Relaxed structures: Rb2CdF2Cl2

Hydrostatic pressure was applied to Rb2CdF2Cl2. The atoms and the lattice relaxed at each pressure.

Rb2CdF2Cl2 (I4/mmm), relaxed in r2SCAN (our DFT code):
{"group": "I4/mmm", "cell": {"a": 4.585, "c": 15.81}, "sites": [["Cd", "2a", 0, 0, 0], ["Cl", "4e", 0, 0, 0.1618], ["F", "4c", 0, 0.5, 0], ["Rb", "4e", 0, 0, 0.3741]]}

Rb2CdF2Cl2 (I4/mmm), relaxed in vdW-DF3-opt2 (Quantum ESPRESSO):
{"group": "I4/mmm", "cell": {"a": 4.584, "c": 15.639}, "sites": [["Cd", "2a", 0, 0, 0], ["Cl", "4e", 0, 0, 0.1634], ["F", "4c", 0, 0.5, 0], ["Rb", "4e", 0, 0, 0.3738]]}

Rb2CdF2Cl2 (I4/mmm), relaxed in r2SCAN+D4 (our DFT code):
{"group": "I4/mmm", "cell": {"a": 4.571, "c": 15.726}, "sites": [["Cd", "2a", 0, 0, 0], ["Cl", "4e", 0, 0, 0.1626], ["F", "4c", 0, 0.5, 0], ["Rb", "4e", 0, 0, 0.3739]]}

Rb2CdF2Cl2 (I4/mmm), relaxed in AM05 (SIESTA):
{"group": "I4/mmm", "cell": {"a": 4.62, "c": 15.951}, "sites": [["Cd", "2a", 0, 0, 0], ["Cl", "4e", 0, 0, 0.1599], ["F", "4c", 0, 0.5, 0], ["Rb", "4e", 0, 0, 0.3754]]}

Rb2CdF2Cl2 (I4/mmm), at 1.5 GPa, relaxed in r2SCAN (our DFT code):
{"group": "I4/mmm", "cell": {"a": 4.531, "c": 15.482}, "sites": [["Cd", "2a", 0, 0, 0], ["Cl", "4e", 0, 0, 0.1647], ["F", "4c", 0, 0.5, 0], ["Rb", "4e", 0, 0, 0.3737]]}

Rb2CdF2Cl2 (I4/mmm), at 1.5 GPa, relaxed in PBEsol (our DFT code):
{"group": "I4/mmm", "cell": {"a": 4.515, "c": 15.329}, "sites": [["Cd", "2a", 0, 0, 0], ["Cl", "4e", 0, 0, 0.1645], ["F", "4c", 0, 0.5, 0], ["Rb", "4e", 0, 0, 0.3732]]}

Rb2CdF2Cl2 (I4/mmm), at 1.5 GPa, relaxed in vdW-DF3-opt2 (Quantum ESPRESSO):
{"group": "I4/mmm", "cell": {"a": 4.527, "c": 15.351}, "sites": [["Cd", "2a", 0, 0, 0], ["Cl", "4e", 0, 0, 0.1659], ["F", "4c", 0, 0.5, 0], ["Rb", "4e", 0, 0, 0.3736]]}

Rb2CdF2Cl2 (I4/mmm), at 1.5 GPa, relaxed in HSE06 (our DFT code):
{"group": "I4/mmm", "cell": {"a": 4.556, "c": 15.653}, "sites": [["Cd", "2a", 0, 0, 0], ["Cl", "4e", 0, 0, 0.163], ["F", "4c", 0, 0.5, 0], ["Rb", "4e", 0, 0, 0.3719]]}

Rb2CdF2Cl2 (I4/mmm), at 1.5 GPa, relaxed in AM05 (SIESTA):
{"group": "I4/mmm", "cell": {"a": 4.561, "c": 15.521}, "sites": [["Cd", "2a", 0, 0, 0], ["Cl", "4e", 0, 0, 0.1637], ["F", "4c", 0, 0.5, 0], ["Rb", "4e", 0, 0, 0.3743]]}

Rb2CdF2Cl2 (I4/mmm), at 3 GPa, relaxed in r2SCAN (our DFT code):
{"group": "I4/mmm", "cell": {"a": 4.485, "c": 15.25}, "sites": [["Cd", "2a", 0, 0, 0], ["Cl", "4e", 0, 0, 0.1666], ["F", "4c", 0, 0.5, 0], ["Rb", "4e", 0, 0, 0.3737]]}

Rb2CdF2Cl2 (I4/mmm), at 3 GPa, relaxed in PBEsol (our DFT code):
{"group": "I4/mmm", "cell": {"a": 4.468, "c": 15.092}, "sites": [["Cd", "2a", 0, 0, 0], ["Cl", "4e", 0, 0, 0.1666], ["F", "4c", 0, 0.5, 0], ["Rb", "4e", 0, 0, 0.3733]]}

Rb2CdF2Cl2 (I4/mmm), at 3 GPa, relaxed in vdW-DF3-opt2 (Quantum ESPRESSO):
{"group": "I4/mmm", "cell": {"a": 4.48, "c": 15.138}, "sites": [["Cd", "2a", 0, 0, 0], ["Cl", "4e", 0, 0, 0.1676], ["F", "4c", 0, 0.5, 0], ["Rb", "4e", 0, 0, 0.3737]]}

Rb2CdF2Cl2 (I4/mmm), at 3 GPa, relaxed in HSE06 (our DFT code):
{"group": "I4/mmm", "cell": {"a": 4.507, "c": 15.386}, "sites": [["Cd", "2a", 0, 0, 0], ["Cl", "4e", 0, 0, 0.1653], ["F", "4c", 0, 0.5, 0], ["Rb", "4e", 0, 0, 0.372]]}

Rb2CdF2Cl2 (I4/mmm), at 3 GPa, relaxed in AM05 (SIESTA):
{"group": "I4/mmm", "cell": {"a": 4.507, "c": 15.257}, "sites": [["Cd", "2a", 0, 0, 0], ["Cl", "4e", 0, 0, 0.166], ["F", "4c", 0, 0.5, 0], ["Rb", "4e", 0, 0, 0.3741]]}

Rb2CdF2Cl2 (I4/mmm), at 4.5 GPa, relaxed in r2SCAN (our DFT code):
{"group": "I4/mmm", "cell": {"a": 4.446, "c": 15.066}, "sites": [["Cd", "2a", 0, 0, 0], ["Cl", "4e", 0, 0, 0.1681], ["F", "4c", 0, 0.5, 0], ["Rb", "4e", 0, 0, 0.374]]}

Rb2CdF2Cl2 (I4/mmm), at 4.5 GPa, relaxed in PBEsol (our DFT code):
{"group": "I4/mmm", "cell": {"a": 4.427, "c": 14.906}, "sites": [["Cd", "2a", 0, 0, 0], ["Cl", "4e", 0, 0, 0.1682], ["F", "4c", 0, 0.5, 0], ["Rb", "4e", 0, 0, 0.3735]]}

Rb2CdF2Cl2 (I4/mmm), at 4.5 GPa, relaxed in vdW-DF3-opt2 (Quantum ESPRESSO):
{"group": "I4/mmm", "cell": {"a": 4.44, "c": 14.965}, "sites": [["Cd", "2a", 0, 0, 0], ["Cl", "4e", 0, 0, 0.169], ["F", "4c", 0, 0.5, 0], ["Rb", "4e", 0, 0, 0.3739]]}

Rb2CdF2Cl2 (I4/mmm), at 4.5 GPa, relaxed in HSE06 (our DFT code):
{"group": "I4/mmm", "cell": {"a": 4.464, "c": 15.18}, "sites": [["Cd", "2a", 0, 0, 0], ["Cl", "4e", 0, 0, 0.167], ["F", "4c", 0, 0.5, 0], ["Rb", "4e", 0, 0, 0.3722]]}

Rb2CdF2Cl2 (I4/mmm), at 4.5 GPa, relaxed in AM05 (SIESTA):
{"group": "I4/mmm", "cell": {"a": 4.467, "c": 15.045}, "sites": [["Cd", "2a", 0, 0, 0], ["Cl", "4e", 0, 0, 0.1677], ["F", "4c", 0, 0.5, 0], ["Rb", "4e", 0, 0, 0.3742]]}

Rb2CdF2Cl2 (I4/mmm), at 6 GPa, relaxed in r2SCAN (our DFT code):
{"group": "I4/mmm", "cell": {"a": 4.411, "c": 14.912}, "sites": [["Cd", "2a", 0, 0, 0], ["Cl", "4e", 0, 0, 0.1694], ["F", "4c", 0, 0.5, 0], ["Rb", "4e", 0, 0, 0.3742]]}

Rb2CdF2Cl2 (I4/mmm), at 6 GPa, relaxed in PBEsol (our DFT code):
{"group": "I4/mmm", "cell": {"a": 4.391, "c": 14.75}, "sites": [["Cd", "2a", 0, 0, 0], ["Cl", "4e", 0, 0, 0.1695], ["F", "4c", 0, 0.5, 0], ["Rb", "4e", 0, 0, 0.3738]]}

Rb2CdF2Cl2 (I4/mmm), at 6 GPa, relaxed in vdW-DF3-opt2 (Quantum ESPRESSO):
{"group": "I4/mmm", "cell": {"a": 4.404, "c": 14.818}, "sites": [["Cd", "2a", 0, 0, 0], ["Cl", "4e", 0, 0, 0.1702], ["F", "4c", 0, 0.5, 0], ["Rb", "4e", 0, 0, 0.3742]]}

Rb2CdF2Cl2 (I4/mmm), at 6 GPa, relaxed in r2SCAN+D4 (our DFT code):
{"group": "I4/mmm", "cell": {"a": 4.401, "c": 14.872}, "sites": [["Cd", "2a", 0, 0, 0], ["Cl", "4e", 0, 0, 0.1697], ["F", "4c", 0, 0.5, 0], ["Rb", "4e", 0, 0, 0.3743]]}

Rb2CdF2Cl2 (I4/mmm), at 6 GPa, relaxed in HSE06 (our DFT code):
{"group": "I4/mmm", "cell": {"a": 4.426, "c": 15.009}, "sites": [["Cd", "2a", 0, 0, 0], ["Cl", "4e", 0, 0, 0.1683], ["F", "4c", 0, 0.5, 0], ["Rb", "4e", 0, 0, 0.3725]]}

Rb2CdF2Cl2 (I4/mmm), at 6 GPa, relaxed in AM05 (SIESTA):
{"group": "I4/mmm", "cell": {"a": 4.428, "c": 14.881}, "sites": [["Cd", "2a", 0, 0, 0], ["Cl", "4e", 0, 0, 0.1691], ["F", "4c", 0, 0.5, 0], ["Rb", "4e", 0, 0, 0.3743]]}
